Relaxed crystal structures

HfTi4N (C2/c), relaxed in r2SCAN:
{"group": "C2/c", "cell": {"a": 13.264, "b": 5.211, "c": 5.687, "beta": 105.18}, "sites": [["Hf", "4e", 0, 0.0987, 0.25], ["Ti", "8f", 0.1027, 0.4131, 0.9435], ["Ti", "8f", 0.2081, 0.0721, 0.6618], ["N", "4c", 0.25, 0.25, 0]]}

HfTi7 (Im-3m), relaxed in r2SCAN:
{"group": "Im-3m", "cell": {"a": 6.641}, "sites": [["Hf", "2a", 0, 0, 0], ["Ti", "6b", 0, 0.5, 0.5], ["Ti", "8c", 0.25, 0.25, 0.25]]}

Hf3Ti2N6 (C2/m), relaxed in r2SCAN:
{"group": "C2/m", "cell": {"a": 5.433, "b": 9.391, "c": 5.267, "beta": 109.91}, "sites": [["Ti", "4g", 0, 0.1676, 0], ["Hf", "2c", 0, 0, 0.5], ["Hf", "4h", 0, 0.3397, 0.5], ["N", "4i", 0.2333, 0, 0.2454], ["N", "8j", 0.2594, 0.3251, 0.2506]]}

Ti8N (Fm-3m), relaxed in r2SCAN:
{"group": "Fm-3m", "cell": {"a": 8.266}, "sites": [["N", "4a", 0, 0, 0], ["Ti", "24e", 0.2532, 0, 0], ["Ti", "8c", 0.25, 0.25, 0.25]]}

HfTi7 (P63/mmc), relaxed in r2SCAN:
{"group": "P6_3/mmc", "cell": {"a": 5.949, "c": 9.506}, "sites": [["Hf", "2c", "1/3", "2/3", 0.25], ["Ti", "2a", 0, 0, 0], ["Ti", "6g", 0.5, 0, 0], ["Ti", "6h", 0.8318, 0.6636, 0.25]]}

TiN (F-43m), relaxed in r2SCAN:
{"group": "F-43m", "cell": {"a": 4.577}, "sites": [["Ti", "4a", 0, 0, 0], ["N", "4c", 0.25, 0.25, 0.25]]}

HfTi3 (R-3m), relaxed in r2SCAN:
{"group": "R-3m", "cell": {"a": 4.679, "c": 23.918}, "sites": [["Hf", "6c", 0, 0, 0.0629], ["Ti", "6c", 0, 0, 0.1913], ["Ti", "6c", 0, 0, 0.3256], ["Ti", "6c", 0, 0, 0.444]]}

HfTi (Pm-3m), relaxed in PBEsol:
{"group": "Pm-3m", "cell": {"a": 3.367}, "sites": [["Hf", "1a", 0, 0, 0], ["Ti", "1b", 0.5, 0.5, 0.5]]}

Hf2Ti5 (R-3m), relaxed in r2SCAN:
{"group": "R-3m", "cell": {"a": 4.721, "c": 41.432}, "sites": [["Hf", "6c", 0, 0, 0.0359], ["Hf", "6c", 0, 0, 0.1079], ["Ti", "6c", 0, 0, 0.1813], ["Ti", "6c", 0, 0, 0.2599], ["Ti", "6c", 0, 0, 0.3322], ["Ti", "6c", 0, 0, 0.4023], ["Ti", "6c", 0, 0, 0.4687]]}

Hf2Ti5 (R-3m), relaxed in PBEsol:
{"group": "R-3m", "cell": {"a": 4.623, "c": 40.969}, "sites": [["Hf", "6c", 0, 0, 0.0361], ["Hf", "6c", 0, 0, 0.1085], ["Ti", "6c", 0, 0, 0.179], ["Ti", "6c", 0, 0, 0.2595], ["Ti", "6c", 0, 0, 0.3322], ["Ti", "6c", 0, 0, 0.4037], ["Ti", "6c", 0, 0, 0.4716]]}
